Relaxed structures from a DFT study of these cases:
- a layer of atomic N on the Al-terminated RuAl(100) surface; 9.8 N atoms/nm²
- subsurface interstitial N under the Al-terminated RuAl(100) surface
- inward diffusion of N at the Al-terminated RuAl(100) surface
- outward diffusion of N at the Al-terminated RuAl(100) surface
- the transition state for diffusion of N into the Al-terminated RuAl(100) surface

They can include metastable forms, forms that only their symmetry keeps from distorting, and reference structures, such as a clean host or a free molecule. Many lattices were held, and may come from another functional. Learned potentials proposed many of the starting structures, and made any amorphous part.

A slab (40 Al, 7 N and 32 Ru atoms), relaxed in rev-vdW-DF2 with the first 24 atoms held:
79
Lattice="8.4615 0 0 0 8.4615 0 0 0 25.5" pbc="T T F"
Al 0 0 5.5
Al 4.231 0 5.5
Al 2.115 2.115 5.5
Al 6.346 2.115 5.5
Al 0 4.231 5.5
Al 4.231 4.231 5.5
Al 2.115 6.346 5.5
Al 6.346 6.346 5.5
Ru 2.115 0 6.996
Ru 6.346 0 6.996
Ru 0 2.115 6.996
Ru 4.231 2.115 6.996
Ru 2.115 4.231 6.996
Ru 6.346 4.231 6.996
Ru 0 6.346 6.996
Ru 4.231 6.346 6.996
Al 0 0 8.492
Al 4.231 0 8.492
Al 2.115 2.115 8.492
Al 6.346 2.115 8.492
Al 0 4.231 8.492
Al 4.231 4.231 8.492
Al 2.115 6.346 8.492
Al 6.346 6.346 8.492
Ru 6.348 -0.001 9.992
Ru 0 2.115 9.994
Ru 4.23 2.117 9.992
Ru 2.116 4.229 9.992
Ru 6.347 4.23 9.994
Ru 4.23 6.347 9.991
Ru 8.46 6.347 9.992
Ru 2.117 8.461 9.991
Al 0.003 0.007 11.485
Al 2.109 2.113 11.485
Al 6.349 2.118 11.482
Al 4.238 4.234 11.484
Al 8.46 4.229 11.482
Al 6.344 6.339 11.485
Al 2.119 6.35 11.481
Al 4.227 8.458 11.481
Ru 4.23 2.108 12.973
Ru 8.459 2.118 13.002
Ru 2.117 4.239 12.973
Ru 6.349 4.229 13.002
Ru 0.008 6.348 12.974
Ru 4.227 6.35 12.99
Ru 2.119 8.459 12.991
Ru 6.339 8.46 12.973
Al 0.01 0.017 14.445
Al 2.1 2.106 14.444
Al 4.248 4.241 14.445
Al 6.336 6.33 14.444
Al 6.351 2.12 14.459
Al 8.458 4.227 14.459
Al 2.137 6.368 14.474
Al 4.21 8.441 14.474
Ru 4.225 2.133 15.865
Ru 2.123 4.214 15.866
Ru 8.444 6.353 15.865
Ru 6.364 8.455 15.865
Ru 2.082 0.035 16.087
Ru 8.447 2.131 16.064
Ru 6.362 4.216 16.064
Ru 4.265 6.313 16.089
Al 4.307 0.076 17.38
Al 2.04 6.272 17.378
N 7.404 3.174 17.603
N 1.016 1.101 17.66
Al 6.109 1.877 17.707
Al 2.34 2.295 17.658
Al 4.008 4.051 17.656
Al 0.24 4.469 17.708
N 5.331 5.247 17.66
Al 6.528 6.57 17.658
Al 8.282 8.239 17.656
N 4.229 2.116 18.138
N 2.119 4.228 18.139
N 0 6.349 18.138
N 6.349 8.458 18.138

A slab (40 Al, 7 N and 32 Ru atoms), relaxed in rev-vdW-DF2 with the first 24 atoms held:
79
Lattice="8.4615 0 0 0 8.4615 0 0 0 25.5" pbc="T T F"
Al 0 0 5.5
Al 4.231 0 5.5
Al 2.115 2.115 5.5
Al 6.346 2.115 5.5
Al 0 4.231 5.5
Al 4.231 4.231 5.5
Al 2.115 6.346 5.5
Al 6.346 6.346 5.5
Ru 2.115 0 6.996
Ru 6.346 0 6.996
Ru 0 2.115 6.996
Ru 4.231 2.115 6.996
Ru 2.115 4.231 6.996
Ru 6.346 4.231 6.996
Ru 0 6.346 6.996
Ru 4.231 6.346 6.996
Al 0 0 8.492
Al 4.231 0 8.492
Al 2.115 2.115 8.492
Al 6.346 2.115 8.492
Al 0 4.231 8.492
Al 4.231 4.231 8.492
Al 2.115 6.346 8.492
Al 6.346 6.346 8.492
Ru 2.114 0.002 9.988
Ru 6.346 0.001 9.993
Ru 0 2.116 9.996
Ru 4.234 2.115 9.995
Ru 2.115 4.23 9.995
Ru 6.347 4.231 9.989
Ru 4.232 6.347 9.991
Ru 8.458 6.346 9.99
Al 0.002 0.009 11.482
Al 2.117 2.118 11.476
Al 6.352 2.118 11.484
Al 4.226 4.228 11.484
Al 8.46 4.223 11.483
Al 2.116 6.346 11.465
Al 6.336 6.35 11.472
Al 4.235 8.46 11.485
Ru 2.129 0.028 12.969
Ru 6.343 0.012 12.995
Ru 0.002 2.116 13.021
Ru 4.241 2.109 13.006
Ru 2.119 4.203 12.999
Ru 6.338 4.231 12.974
Ru 4.245 6.342 12.992
Ru 8.429 6.347 12.953
Al 2.1 6.344 14.228
Al 8.444 0.007 14.439
Al 0.008 4.226 14.442
Al 2.146 2.135 14.492
Al 6.346 2.103 14.504
Al 4.217 4.2 14.481
Al 6.313 6.386 14.46
Al 4.285 8.458 14.486
Ru 6.366 4.27 15.848
Ru 8.459 6.34 15.887
Ru 2.108 8.446 15.874
Ru 0.056 2.125 16.061
Ru 4.227 2.12 16.122
Ru 4.153 6.266 16.098
N 2.029 6.374 16.127
Ru 6.415 8.448 16.127
Ru 2.121 4.256 16.172
Al 6.412 6.261 17.412
Al 4.17 8.448 17.359
Al 6.306 2.348 17.46
Al 2.274 1.819 17.603
Al 4.542 4.06 17.627
N 7.522 1.059 17.687
N 1.042 3.172 17.65
Al 0.229 8.181 17.696
Al 8.245 4.488 17.76
N 3.246 5.197 17.982
Al 2.018 6.489 18.04
N 6.391 4.273 18.157
N 0.096 6.328 18.21
N 2.186 8.403 18.184

A slab (40 Al, 7 N and 32 Ru atoms), relaxed in rev-vdW-DF2 with the first 24 atoms held:
79
Lattice="8.4615 0 0 0 8.4615 0 0 0 25.5" pbc="T T F"
Al 0 0 5.5
Al 4.231 0 5.5
Al 2.115 2.115 5.5
Al 6.346 2.115 5.5
Al 0 4.231 5.5
Al 4.231 4.231 5.5
Al 2.115 6.346 5.5
Al 6.346 6.346 5.5
Ru 2.115 0 6.996
Ru 6.346 0 6.996
Ru 0 2.115 6.996
Ru 4.231 2.115 6.996
Ru 2.115 4.231 6.996
Ru 6.346 4.231 6.996
Ru 0 6.346 6.996
Ru 4.231 6.346 6.996
Al 0 0 8.492
Al 4.231 0 8.492
Al 2.115 2.115 8.492
Al 6.346 2.115 8.492
Al 0 4.231 8.492
Al 4.231 4.231 8.492
Al 2.115 6.346 8.492
Al 6.346 6.346 8.492
Ru 6.345 0 9.992
Ru 0 2.116 9.996
Ru 4.232 2.117 9.996
Ru 2.115 4.231 9.996
Ru 6.345 4.232 9.989
Ru -0.001 6.344 9.991
Ru 4.231 6.347 9.992
Ru 2.117 8.46 9.989
Al 0.003 0.008 11.467
Al 2.119 2.116 11.485
Al 6.35 2.118 11.486
Al -0.001 4.222 11.474
Al 4.225 4.227 11.482
Al 2.118 6.343 11.482
Al 6.333 6.348 11.481
Al 4.235 8.46 11.478
Ru 2.147 0.006 12.971
Ru 6.327 0.01 12.989
Ru 0.003 2.136 13.01
Ru 4.238 2.113 13.008
Ru 2.119 4.22 13.009
Ru 6.334 4.232 12.979
Ru 4.228 6.339 12.999
Ru 8.446 6.326 12.951
Al 8.46 8.455 14.244
Al 2.104 6.324 14.427
Al 2.141 2.143 14.487
Al 6.339 2.113 14.488
Al 0.008 4.232 14.455
Al 4.203 4.203 14.504
Al 6.31 6.385 14.456
Al 4.283 8.459 14.492
Ru 6.38 4.254 15.856
Ru 8.446 6.364 15.885
Ru 2.109 8.46 15.869
Ru 4.238 2.107 16.129
Ru 2.048 4.244 16.083
Ru 4.169 6.333 16.051
N 0.066 8.423 16.148
Ru 6.421 0.061 16.157
Ru 8.438 2.099 16.171
Al 6.35 6.286 17.411
Al 4.098 8.444 17.371
Al 4.443 4.179 17.497
Al 2.282 1.914 17.6
Al 6.192 2.447 17.612
N 1.001 3.234 17.649
Al 8.206 4.559 17.749
N 3.071 5.304 17.674
Al 1.879 6.62 17.678
N 7.329 1.156 18.016
Al 0.113 8.333 18.059
N 2.075 0.043 18.187
N 6.304 4.372 18.158
N 8.445 6.424 18.189

A slab (40 Al, 7 N and 32 Ru atoms), relaxed in rev-vdW-DF2 with the first 24 atoms held:
79
Lattice="8.4615 0 0 0 8.4615 0 0 0 25.5" pbc="T T F"
Al 0 0 5.5
Al 4.231 0 5.5
Al 2.115 2.115 5.5
Al 6.346 2.115 5.5
Al 0 4.231 5.5
Al 4.231 4.231 5.5
Al 2.115 6.346 5.5
Al 6.346 6.346 5.5
Ru 2.115 0 6.996
Ru 6.346 0 6.996
Ru 0 2.115 6.996
Ru 4.231 2.115 6.996
Ru 2.115 4.231 6.996
Ru 6.346 4.231 6.996
Ru 0 6.346 6.996
Ru 4.231 6.346 6.996
Al 0 0 8.492
Al 4.231 0 8.492
Al 2.115 2.115 8.492
Al 6.346 2.115 8.492
Al 0 4.231 8.492
Al 4.231 4.231 8.492
Al 2.115 6.346 8.492
Al 6.346 6.346 8.492
Ru 6.344 0 9.992
Ru 0 2.115 9.995
Ru 4.231 2.113 9.995
Ru 2.115 4.231 9.995
Ru 6.343 4.232 9.986
Ru 4.232 6.348 9.991
Ru 0.001 6.351 9.989
Ru 2.115 8.46 9.989
Al 0.003 0.015 11.474
Al 2.117 2.115 11.485
Al 6.347 2.117 11.486
Al 4.223 4.225 11.476
Al 8.458 4.229 11.463
Al 2.122 6.344 11.482
Al 6.339 6.349 11.479
Al 4.234 8.457 11.482
Ru 8.456 6.378 12.948
Ru 2.134 0.007 12.98
Ru 6.342 0.009 12.996
Ru 0.004 2.103 13.01
Ru 4.229 2.094 13.009
Ru 2.135 4.219 13
Ru 6.314 4.231 12.963
Ru 4.231 6.343 12.997
Al 8.455 4.255 14.229
Al 8.453 0.025 14.447
Al 2.129 6.334 14.429
Al 6.326 6.389 14.446
Al 2.14 2.114 14.502
Al 6.338 2.092 14.473
Al 4.196 4.192 14.473
Al 4.27 8.445 14.517
Ru 6.347 4.235 15.858
Ru 0.03 6.37 15.873
Ru 2.072 8.437 15.88
Ru 6.443 0.014 16.117
Ru 4.247 2.135 16.132
N 8.41 4.319 16.12
Ru 4.203 6.256 16.055
Ru 0.058 2.177 16.164
Ru 2.071 4.192 16.17
Al 4.146 8.396 17.297
Al 6.456 6.271 17.419
Al 6.227 2.322 17.56
Al 4.532 4.123 17.595
N 7.485 1.066 17.725
Al 2.341 1.793 17.661
N 3.161 5.249 17.71
Al 1.963 6.556 17.685
Al 0.216 8.209 17.707
N 1.136 3.114 17.9
Al 8.307 4.427 18.025
N 6.395 4.253 18.172
N 0.043 6.327 18.172
N 2.174 8.398 18.185

A slab (40 Al, 7 N and 32 Ru atoms), relaxed in rev-vdW-DF2 with the first 24 atoms held:
79
Lattice="8.4615 0 0 0 8.4615 0 0 0 25.5" pbc="T T F"
Al 0 0 5.5
Al 4.231 0 5.5
Al 2.115 2.115 5.5
Al 6.346 2.115 5.5
Al 0 4.231 5.5
Al 4.231 4.231 5.5
Al 2.115 6.346 5.5
Al 6.346 6.346 5.5
Ru 2.115 0 6.996
Ru 6.346 0 6.996
Ru 0 2.115 6.996
Ru 4.231 2.115 6.996
Ru 2.115 4.231 6.996
Ru 6.346 4.231 6.996
Ru 0 6.346 6.996
Ru 4.231 6.346 6.996
Al 0 0 8.492
Al 4.231 0 8.492
Al 2.115 2.115 8.492
Al 6.346 2.115 8.492
Al 0 4.231 8.492
Al 4.231 4.231 8.492
Al 2.115 6.346 8.492
Al 6.346 6.346 8.492
Ru 2.113 0.001 9.989
Ru 6.345 0 9.991
Ru 0.003 2.116 9.996
Ru 4.229 2.115 9.996
Ru 2.115 4.228 9.995
Ru 6.346 4.23 9.987
Ru 0.003 6.348 9.988
Ru 4.231 6.347 9.99
Al 0.002 0.015 11.482
Al 4.231 -0.001 11.482
Al 2.115 2.117 11.487
Al 6.35 2.116 11.474
Al 0.001 4.225 11.48
Al 4.222 4.225 11.486
Al 2.12 6.34 11.47
Al 6.339 6.346 11.46
Ru 0.017 6.353 12.944
Ru 2.127 0.005 12.975
Ru 6.339 0.031 12.99
Ru 0.002 2.121 13.024
Ru 4.231 2.103 13.012
Ru 2.115 4.219 13.014
Ru 6.337 4.205 12.962
Ru 4.205 6.345 12.992
Al 6.35 6.351 14.204
Al 0 0.019 14.433
Al 0.004 4.248 14.448
Al 2.104 6.328 14.449
Al 4.246 0.003 14.487
Al 2.137 2.121 14.519
Al 6.337 2.115 14.492
Al 4.199 4.193 14.471
Ru 6.336 4.276 15.891
Ru 8.45 6.384 15.899
Ru 2.092 8.419 15.876
Ru 4.265 2.109 16.148
Ru 8.448 2.148 16.065
Ru 2.082 4.259 16.082
Ru 4.204 6.303 16.095
N 6.366 6.364 16.074
Ru 6.397 0.014 16.152
Al 4.074 8.438 17.442
Al 2.238 1.873 17.526
Al 6.238 2.427 17.571
N 1.008 3.221 17.628
Al 4.419 4.109 17.577
N 7.442 1.126 17.709
Al 8.213 4.528 17.684
N 3.089 5.289 17.703
Al 1.863 6.568 17.669
Al 0.208 8.305 17.675
Al 6.372 6.357 17.947
N 6.303 4.37 18.194
N 8.37 6.421 18.193
N 2.118 8.452 18.177

A slab (40 Al, 7 N and 32 Ru atoms), relaxed in rev-vdW-DF2 with the first 24 atoms held:
79
Lattice="8.4615 0 0 0 8.4615 0 0 0 25.5" pbc="T T F"
Al 0 0 5.5
Al 4.231 0 5.5
Al 2.115 2.115 5.5
Al 6.346 2.115 5.5
Al 0 4.231 5.5
Al 4.231 4.231 5.5
Al 2.115 6.346 5.5
Al 6.346 6.346 5.5
Ru 2.115 0 6.996
Ru 6.346 0 6.996
Ru 0 2.115 6.996
Ru 4.231 2.115 6.996
Ru 2.115 4.231 6.996
Ru 6.346 4.231 6.996
Ru 0 6.346 6.996
Ru 4.231 6.346 6.996
Al 0 0 8.492
Al 4.231 0 8.492
Al 2.115 2.115 8.492
Al 6.346 2.115 8.492
Al 0 4.231 8.492
Al 4.231 4.231 8.492
Al 2.115 6.346 8.492
Al 6.346 6.346 8.492
Ru 6.339 0.007 9.986
Ru 4.233 2.115 9.991
Ru 8.455 2.122 9.991
Ru 2.121 4.224 9.99
Ru 6.345 4.23 9.98
Ru 0.004 6.349 10.007
Ru 4.238 6.34 9.985
Ru 2.111 8.458 10.005
Al 8.43 0.04 11.47
Al 2.112 2.11 11.467
Al 6.336 2.135 11.492
Al 0.003 4.228 11.464
Al 4.242 4.212 11.489
Al 2.152 6.311 11.469
Al 6.346 6.354 11.459
Al 4.225 8.454 11.466
Ru 8.458 6.35 12.941
Ru 2.119 0 12.961
Ru 6.303 0.01 12.977
Ru 4.212 2.082 13.008
Ru 8.461 2.152 12.994
Ru 2.122 4.184 12.984
Ru 6.361 4.262 12.975
Ru 4.272 6.34 12.979
N 1.048 7.401 14.382
Al 8.215 0.236 14.473
Al 2.125 2.14 14.509
Al 6.305 2.151 14.48
Al 0.017 4.225 14.466
Al 4.246 4.166 14.479
Al 2.34 6.101 14.451
Al 6.316 6.397 14.483
Al 4.276 8.442 14.513
Ru 6.378 4.27 15.87
Ru 0.03 6.378 15.877
Ru 2.075 8.434 15.881
Ru 6.392 0.039 16.145
Ru 4.222 2.109 16.14
Ru 0.008 2.16 16.106
Ru 2.095 4.214 16.118
Ru 4.197 6.287 16.092
Al 4.112 8.421 17.347
Al 6.414 6.292 17.41
Al 6.234 2.388 17.538
Al 2.261 1.861 17.592
Al 4.491 4.128 17.567
N 1.032 3.208 17.676
Al 8.211 4.492 17.732
N 3.125 5.255 17.733
Al 1.919 6.551 17.693
Al 0.167 8.248 17.704
N 7.446 1.105 17.754
N 8.454 6.362 18.116
N 2.111 8.442 18.134
N 6.34 4.303 18.174

A slab (40 Al, 7 N and 32 Ru atoms), relaxed in rev-vdW-DF2 with the first 24 atoms held:
79
Lattice="8.4615 0 0 0 8.4615 0 0 0 25.5" pbc="T T F"
Al 0 0 5.5
Al 4.231 0 5.5
Al 2.115 2.115 5.5
Al 6.346 2.115 5.5
Al 0 4.231 5.5
Al 4.231 4.231 5.5
Al 2.115 6.346 5.5
Al 6.346 6.346 5.5
Ru 2.115 0 6.996
Ru 6.346 0 6.996
Ru 0 2.115 6.996
Ru 4.231 2.115 6.996
Ru 2.115 4.231 6.996
Ru 6.346 4.231 6.996
Ru 0 6.346 6.996
Ru 4.231 6.346 6.996
Al 0 0 8.492
Al 4.231 0 8.492
Al 2.115 2.115 8.492
Al 6.346 2.115 8.492
Al 0 4.231 8.492
Al 4.231 4.231 8.492
Al 2.115 6.346 8.492
Al 6.346 6.346 8.492
Ru 2.077 -0.001 9.984
Ru 6.376 0 9.994
Ru 0 2.125 10.015
Ru 4.232 2.149 9.997
Ru 2.106 4.231 10.015
Ru 6.356 4.231 10.005
Ru 0.002 6.34 10.009
Ru 4.232 6.315 9.992
Al 4.224 0 11.204
Al 0.002 0.014 11.508
Al 2.105 2.127 11.505
Al 6.363 2.136 11.51
Al 4.226 4.227 11.516
Al 2.108 6.33 11.504
Al 6.354 6.331 11.498
Al 8.459 4.229 11.55
Ru 2.126 0.005 13.037
Ru 6.333 0.005 13.037
Ru 6.306 4.235 13.036
Ru 8.457 6.386 13.014
N 4.222 8.459 13.039
Ru 0.006 2.088 13.067
Ru 4.231 2.105 13.074
Ru 2.151 4.22 13.058
Ru 4.236 6.346 13.053
Al 8.428 0.014 14.53
Al 0.018 4.238 14.487
Al 2.106 6.311 14.518
Al 6.348 6.378 14.537
Al 2.122 2.14 14.58
Al 6.368 2.124 14.561
Al 4.208 4.209 14.572
Al 4.298 8.458 14.877
Ru 6.368 4.26 15.916
Ru 0.009 6.354 15.925
Ru 2.065 8.442 15.947
Ru 0.021 2.147 16.139
Ru 6.426 0.034 16.215
Ru 4.241 2.132 16.226
Ru 2.091 4.233 16.156
Ru 4.197 6.29 16.156
Al 6.434 6.292 17.482
Al 4.09 8.428 17.507
Al 2.254 1.86 17.646
Al 6.261 2.397 17.609
N 1.028 3.214 17.698
Al 4.504 4.142 17.655
Al 1.91 6.554 17.72
N 7.489 1.116 17.785
Al 8.232 4.52 17.797
N 3.115 5.253 17.769
Al 0.189 8.236 17.769
N 6.362 4.31 18.228
N 0.003 6.373 18.226
N 2.134 8.441 18.238

A slab (40 Al, 7 N and 32 Ru atoms), relaxed in rev-vdW-DF2 with the first 24 atoms held:
79
Lattice="8.4615 0 0 0 8.4615 0 0 0 25.5" pbc="T T F"
Al 0 0 5.5
Al 4.231 0 5.5
Al 2.115 2.115 5.5
Al 6.346 2.115 5.5
Al 0 4.231 5.5
Al 4.231 4.231 5.5
Al 2.115 6.346 5.5
Al 6.346 6.346 5.5
Ru 2.115 0 6.996
Ru 6.346 0 6.996
Ru 0 2.115 6.996
Ru 4.231 2.115 6.996
Ru 2.115 4.231 6.996
Ru 6.346 4.231 6.996
Ru 0 6.346 6.996
Ru 4.231 6.346 6.996
Al 0 0 8.492
Al 4.231 0 8.492
Al 2.115 2.115 8.492
Al 6.346 2.115 8.492
Al 0 4.231 8.492
Al 4.231 4.231 8.492
Al 2.115 6.346 8.492
Al 6.346 6.346 8.492
Ru 6.346 0 9.982
Ru 0.005 2.121 10.026
Ru 4.237 2.11 9.989
Ru 2.11 4.226 10.028
Ru 6.339 4.237 9.978
Ru 4.231 6.346 9.981
Ru 8.457 6.353 9.98
Ru 2.119 8.456 9.979
Al 0.004 0.013 11.465
Al 2.154 2.078 11.473
Al 6.35 2.117 11.468
Al 4.224 4.226 11.468
Al 8.422 4.263 11.463
Al 2.12 6.343 11.466
Al 6.324 6.362 11.479
Al 4.246 8.444 11.484
Ru 6.303 4.232 12.946
Ru 8.451 6.386 12.924
Ru 6.358 0.022 12.992
Ru 0.009 2.127 13.019
Ru 4.27 2.102 12.982
Ru 2.104 4.21 13.018
Ru 4.215 6.323 12.996
Ru 2.13 8.434 12.952
Al 8.251 4.469 14.422
Al 2.09 6.369 14.438
Al 0.006 8.43 14.446
Al 2.379 1.893 14.495
Al 6.307 2.123 14.491
N 1.064 3.154 14.457
Al 4.25 4.193 14.477
Al 6.31 6.407 14.473
Al 4.293 8.41 14.503
Ru 6.332 4.252 15.888
Ru 0.011 6.379 15.905
Ru 2.085 8.413 15.912
Ru 6.425 0.046 16.11
Ru 8.455 2.122 16.068
Ru 2.107 4.249 16.083
Ru 4.168 6.275 16.068
Ru 4.253 2.119 16.16
Al 4.138 8.413 17.337
Al 6.401 6.305 17.393
Al 2.267 1.844 17.592
Al 6.252 2.387 17.564
N 1.022 3.203 17.619
Al 4.482 4.126 17.602
N 7.482 1.108 17.705
Al 8.217 4.523 17.731
N 3.092 5.238 17.682
Al 1.914 6.564 17.716
Al 0.187 8.236 17.722
N 6.342 4.303 18.178
N 0.004 6.371 18.185
N 2.123 8.442 18.192

A slab (40 Al, 7 N and 32 Ru atoms), relaxed in rev-vdW-DF2 with the first 24 atoms held:
79
Lattice="8.4615 0 0 0 8.4615 0 0 0 25.5" pbc="T T F"
Al 0 0 5.5
Al 4.231 0 5.5
Al 2.115 2.115 5.5
Al 6.346 2.115 5.5
Al 0 4.231 5.5
Al 4.231 4.231 5.5
Al 2.115 6.346 5.5
Al 6.346 6.346 5.5
Ru 2.115 0 6.996
Ru 6.346 0 6.996
Ru 0 2.115 6.996
Ru 4.231 2.115 6.996
Ru 2.115 4.231 6.996
Ru 6.346 4.231 6.996
Ru 0 6.346 6.996
Ru 4.231 6.346 6.996
Al 0 0 8.492
Al 4.231 0 8.492
Al 2.115 2.115 8.492
Al 6.346 2.115 8.492
Al 0 4.231 8.492
Al 4.231 4.231 8.492
Al 2.115 6.346 8.492
Al 6.346 6.346 8.492
Ru 2.108 0.004 9.984
Ru 4.227 2.122 9.994
Ru 8.46 2.114 9.988
Ru 2.116 4.232 9.988
Ru 6.351 4.226 9.983
Ru 0.007 6.343 9.985
Ru 4.236 6.351 10.01
Ru 6.341 8.458 10.011
Al 4.208 0.022 11.48
Al 8.441 0.011 11.471
Al 2.103 2.13 11.482
Al 6.347 2.097 11.473
Al 0.013 4.212 11.477
Al 4.225 4.251 11.474
Al 2.144 6.343 11.471
Al 6.362 6.325 11.472
Ru 2.082 0.011 12.942
Ru 6.341 4.19 12.942
Ru 0.04 6.342 12.917
Ru 8.447 2.108 13.005
Ru 4.225 2.156 12.975
Ru 2.13 4.235 13.004
Ru 4.249 6.361 13.028
Ru 6.318 8.451 13.017
Al 6.573 6.149 14.403
Al 2.085 6.345 14.435
Al 0.011 8.452 14.43
Al 4.011 0.251 14.465
Al 6.33 2.136 14.477
Al 2.085 2.156 14.495
Al 0.031 4.213 14.459
Al 4.22 4.183 14.487
N 5.275 7.416 14.597
Ru 6.356 4.225 15.88
Ru 0.034 6.353 15.889
Ru 2.051 8.445 15.893
Ru 6.432 0.038 16.066
Ru 8.451 2.118 16.087
Ru 2.097 4.243 16.107
Ru 4.173 6.284 16.059
Ru 4.227 2.136 16.151
Al 6.444 6.276 17.416
Al 4.075 8.448 17.362
Al 2.247 1.856 17.585
Al 6.22 2.372 17.569
N 1.016 3.201 17.627
Al 4.487 4.153 17.579
N 7.423 1.068 17.706
Al 8.22 4.506 17.727
N 3.116 5.277 17.71
Al 1.899 6.564 17.685
Al 0.175 8.24 17.705
N 6.344 4.295 18.173
N 8.432 6.374 18.171
N 2.111 8.443 18.181

A slab (40 Al, 7 N and 32 Ru atoms), relaxed in rev-vdW-DF2 with the first 24 atoms held:
79
Lattice="8.4615 0 0 0 8.4615 0 0 0 25.5" pbc="T T F"
Al 0 0 5.5
Al 4.231 0 5.5
Al 2.115 2.115 5.5
Al 6.346 2.115 5.5
Al 0 4.231 5.5
Al 4.231 4.231 5.5
Al 2.115 6.346 5.5
Al 6.346 6.346 5.5
Ru 2.115 0 6.996
Ru 6.346 0 6.996
Ru 0 2.115 6.996
Ru 4.231 2.115 6.996
Ru 2.115 4.231 6.996
Ru 6.346 4.231 6.996
Ru 0 6.346 6.996
Ru 4.231 6.346 6.996
Al 0 0 8.492
Al 4.231 0 8.492
Al 2.115 2.115 8.492
Al 6.346 2.115 8.492
Al 0 4.231 8.492
Al 4.231 4.231 8.492
Al 2.115 6.346 8.492
Al 6.346 6.346 8.492
Ru 6.346 0 9.992
Ru 0 2.115 9.993
Ru 4.231 2.115 9.997
Ru 2.115 4.231 9.992
Ru 6.348 4.232 9.991
Ru 0 6.346 9.995
Ru 4.231 6.346 9.993
Ru 2.114 8.46 9.992
Al 8.454 0.011 11.483
Al 2.115 2.119 11.486
Al 6.349 2.11 11.487
Al 0.008 4.219 11.483
Al 4.226 4.232 11.486
Al 2.128 6.338 11.483
Al 6.336 6.353 11.482
Al 4.235 8.46 11.486
Ru 2.118 0.001 12.968
Ru 6.337 0.007 13
Ru 0.001 2.115 13.006
Ru 4.232 2.114 13.007
Ru 2.124 4.221 13
Ru 6.344 4.228 12.967
Ru 0.001 6.346 12.953
Ru 4.232 6.346 13.005
Al 0.02 4.23 14.427
Al 2.117 6.326 14.429
Al 6.347 6.364 14.427
Al 8.442 8.46 14.428
Al 4.239 0.01 14.471
Al 2.128 2.123 14.469
Al 6.336 2.105 14.469
Al 4.223 4.219 14.47
Ru 6.376 4.257 15.836
Ru 0 6.345 15.84
Ru 2.086 8.433 15.836
Ru 0.002 2.115 16.021
Ru 2.108 4.239 16.043
Ru 4.233 6.346 16.024
Ru 6.356 8.45 16.046
Ru 4.231 2.113 16.099
Al 3.97 0.103 17.498
Al 2.223 1.855 17.499
Al 6.241 2.372 17.498
Al 4.491 4.121 17.499
N 7.422 1.043 17.598
N 1.045 3.187 17.598
Al 8.267 4.455 17.616
N 3.161 5.301 17.6
Al 6.571 6.148 17.615
Al 1.891 6.539 17.609
N 5.305 7.389 17.602
Al 0.197 8.233 17.622
N 0 6.344 18.149
N 6.372 4.253 18.151
N 2.09 8.436 18.15

A slab (40 Al, 7 N and 32 Ru atoms), relaxed in rev-vdW-DF2 with the first 24 atoms held:
79
Lattice="8.4615 0 0 0 8.4615 0 0 0 25.5" pbc="T T F"
Al 0 0 5.5
Al 4.231 0 5.5
Al 2.115 2.115 5.5
Al 6.346 2.115 5.5
Al 0 4.231 5.5
Al 4.231 4.231 5.5
Al 2.115 6.346 5.5
Al 6.346 6.346 5.5
Ru 2.115 0 6.996
Ru 6.346 0 6.996
Ru 0 2.115 6.996
Ru 4.231 2.115 6.996
Ru 2.115 4.231 6.996
Ru 6.346 4.231 6.996
Ru 0 6.346 6.996
Ru 4.231 6.346 6.996
Al 0 0 8.492
Al 4.231 0 8.492
Al 2.115 2.115 8.492
Al 6.346 2.115 8.492
Al 0 4.231 8.492
Al 4.231 4.231 8.492
Al 2.115 6.346 8.492
Al 6.346 6.346 8.492
Ru 2.117 0 9.986
Ru 6.345 0.004 9.988
Ru 4.23 2.112 9.988
Ru 8.457 2.115 9.993
Ru 2.113 4.233 9.992
Ru 6.346 4.231 9.99
Ru 0.006 6.343 9.997
Ru 4.239 6.348 9.985
Al 4.24 0.006 11.478
Al 2.117 2.128 11.471
Al 6.333 2.12 11.484
Al 4.217 4.215 11.469
Al 8.459 4.226 11.481
Al 2.134 6.341 11.475
Al 6.384 6.362 11.472
Al 8.453 8.45 11.475
Ru 2.121 0.023 12.94
Ru 4.287 6.325 12.932
Ru 6.339 0.017 12.997
Ru 4.206 2.127 13.009
Ru 8.46 2.103 12.975
Ru 2.108 4.216 13.005
Ru 6.326 4.246 12.965
Ru 0.045 6.33 12.995
Al 2.285 6.365 14.333
Al 0.031 0.047 14.403
Al 4.195 0.003 14.425
Al 6.311 2.182 14.441
Al 8.419 4.132 14.396
Al 6.345 6.343 14.435
Al 2.067 2.118 14.515
Al 4.185 4.222 14.489
Ru 6.358 4.252 15.905
Ru 0.408 6.122 15.905
Ru 4.277 6.343 15.937
Ru 2.095 8.404 15.886
Ru 6.295 0.159 15.968
N 7.566 7.337 15.956
Ru 4.13 2.071 16.095
Ru 8.409 2.13 16.113
Ru 1.901 4.218 16.329
Al 4.219 4.179 17.309
Al 4.254 0.001 17.399
Al 6.11 2.336 17.581
N 7.357 1.01 17.671
Al 2.05 1.713 17.658
Al 2.451 6.551 17.736
N 0.832 3.141 17.778
Al 8.072 4.59 17.934
Al 8.356 7.946 18.037
N 1.73 8.309 18.127
N 6.044 4.131 18.192
Al 5.953 6.046 18.223
N 4.271 6.793 18.288
N 7.717 6.327 18.65
